Relaxed structures: P63/mmc Zr(0001) on Pm-3m HoRh(111)

9 cells of Zr(0001) on 4 of HoRh(111), with [2-1-10] along [10-1]; the film is strained by −1.7% and −1.7% in the plane and +1.2% along its normal. The learned potential PET-MAD placed the film on the substrate, for up to three pairs of terminations. DFT then relaxed up to 6 Å on each side of the interface, with the rest of the substrate held and the rest of the film rigid, and the same atoms of each slab alone.

The interface (Ho24Rh24Zr45), relaxed in r2SCAN+rVV10:
93
Lattice="9.5438 0 0 -4.7719 8.2652 0 0 0 38.4" pbc="T T F"
Ho -2.386 4.132 7.67
Ho 2.386 4.132 7.67
Ho -4.772 8.264 7.67
Ho 0 8.264 7.67
Rh -0.002 2.752 8.731
Rh 4.77 2.752 8.731
Rh -2.388 6.884 8.731
Rh 2.384 6.884 8.731
Ho 2.385 1.374 9.636
Ho 7.157 1.374 9.636
Ho -0.001 5.507 9.636
Ho 4.771 5.507 9.636
Rh 2.386 4.13 10.552
Rh 7.158 4.13 10.552
Rh 0 8.263 10.552
Rh 4.772 8.263 10.552
Ho 0.001 2.753 11.617
Ho 4.773 2.753 11.617
Ho -2.384 6.886 11.617
Ho 2.387 6.886 11.617
Rh 2.384 1.376 12.575
Rh 7.156 1.376 12.575
Rh -0.002 5.509 12.575
Rh 4.77 5.509 12.575
Ho 4.767 0.002 13.515
Ho 2.414 4.149 13.571
Ho 7.123 4.15 13.577
Ho 4.771 8.231 13.578
Rh 0.005 2.756 14.43
Rh 4.772 2.775 14.577
Rh -2.404 6.874 14.569
Rh 2.404 6.873 14.568
Ho 2.424 1.368 15.438
Ho 7.124 1.367 15.435
Ho 0.002 5.54 15.422
Ho 4.771 5.498 15.619
Rh -0.009 8.257 16.381
Rh 7.143 4.143 16.542
Rh 4.775 8.238 16.463
Rh 2.409 4.143 16.555
Ho 0.005 2.756 17.197
Ho -2.311 6.948 17.532
Ho 2.311 6.959 17.519
Ho 4.787 2.636 17.612
Rh 0.007 5.349 18.243
Rh 2.165 1.494 18.259
Rh 7.403 1.492 18.263
Rh 4.754 5.4 18.58
Zr 1.875 3.957 19.641
Zr -1.826 3.929 19.667
Zr 0.006 1.189 20.114
Zr 3.228 1.083 20.508
Zr 6.325 1.082 20.512
Zr 0.021 6.642 20.478
Zr -3.159 6.667 20.524
Zr 3.215 6.681 20.493
Zr 4.798 3.846 20.62
Zr 1.571 2.105 22.815
Zr 7.968 2.104 22.8
Zr -0.008 4.695 22.752
Zr 3.091 4.813 22.883
Zr 6.45 4.806 22.902
Zr 4.779 7.641 22.893
Zr -1.566 7.542 23.031
Zr 1.585 7.539 23.035
Zr 4.762 2.014 23.075
Zr 0.013 1.131 25.549
Zr 3.194 1.131 25.549
Zr 6.375 1.131 25.549
Zr -1.578 3.886 25.549
Zr 1.604 3.886 25.549
Zr 4.785 3.886 25.549
Zr -3.168 6.641 25.549
Zr 0.013 6.641 25.549
Zr 3.194 6.641 25.549
Zr 1.603 2.045 28.174
Zr 4.784 2.045 28.174
Zr 7.966 2.045 28.174
Zr 0.012 4.8 28.174
Zr 3.194 4.8 28.174
Zr 6.375 4.8 28.174
Zr -1.578 7.556 28.174
Zr 1.603 7.556 28.174
Zr 4.784 7.556 28.174
Zr -0.001 1.125 30.625
Zr 3.18 1.125 30.625
Zr 6.361 1.125 30.625
Zr -1.592 3.88 30.625
Zr 1.589 3.88 30.625
Zr 4.771 3.88 30.625
Zr -3.183 6.635 30.625
Zr -0.001 6.635 30.625
Zr 3.18 6.635 30.625

The strained slab of P63/mmc Zr(0001) alone (Zr45), relaxed in r2SCAN+rVV10:
45
Lattice="9.5438 0 0 -4.7719 8.2652 0 0 0 24" pbc="T T F"
Zr -0.024 1.147 6.906
Zr 3.154 1.141 6.909
Zr 6.344 1.141 6.905
Zr -1.617 3.897 6.907
Zr 1.571 3.897 6.906
Zr 4.747 3.9 6.906
Zr -3.201 6.651 6.905
Zr -0.025 6.657 6.907
Zr 3.156 6.652 6.908
Zr 1.567 2.057 9.344
Zr 4.75 2.056 9.343
Zr 7.93 2.056 9.343
Zr -0.022 4.811 9.344
Zr 3.158 4.811 9.343
Zr 6.339 4.812 9.342
Zr -1.614 7.565 9.344
Zr 1.567 7.568 9.343
Zr 4.751 7.567 9.344
Zr -0.001 1.129 12.003
Zr 3.18 1.129 12.003
Zr 6.361 1.129 12.003
Zr -1.592 3.884 12.003
Zr 1.589 3.884 12.003
Zr 4.771 3.884 12.003
Zr -3.183 6.639 12.003
Zr -0.001 6.639 12.003
Zr 3.18 6.639 12.003
Zr 1.589 2.044 14.628
Zr 4.77 2.044 14.628
Zr 7.951 2.044 14.628
Zr -0.002 4.799 14.628
Zr 3.179 4.799 14.628
Zr 6.361 4.799 14.628
Zr -1.592 7.554 14.628
Zr 1.589 7.554 14.628
Zr 4.77 7.554 14.628
Zr -0.015 1.124 17.079
Zr 3.166 1.124 17.079
Zr 6.347 1.124 17.079
Zr -1.606 3.879 17.079
Zr 1.575 3.879 17.079
Zr 4.756 3.879 17.079
Zr -3.197 6.634 17.079
Zr -0.015 6.634 17.079
Zr 3.166 6.634 17.079
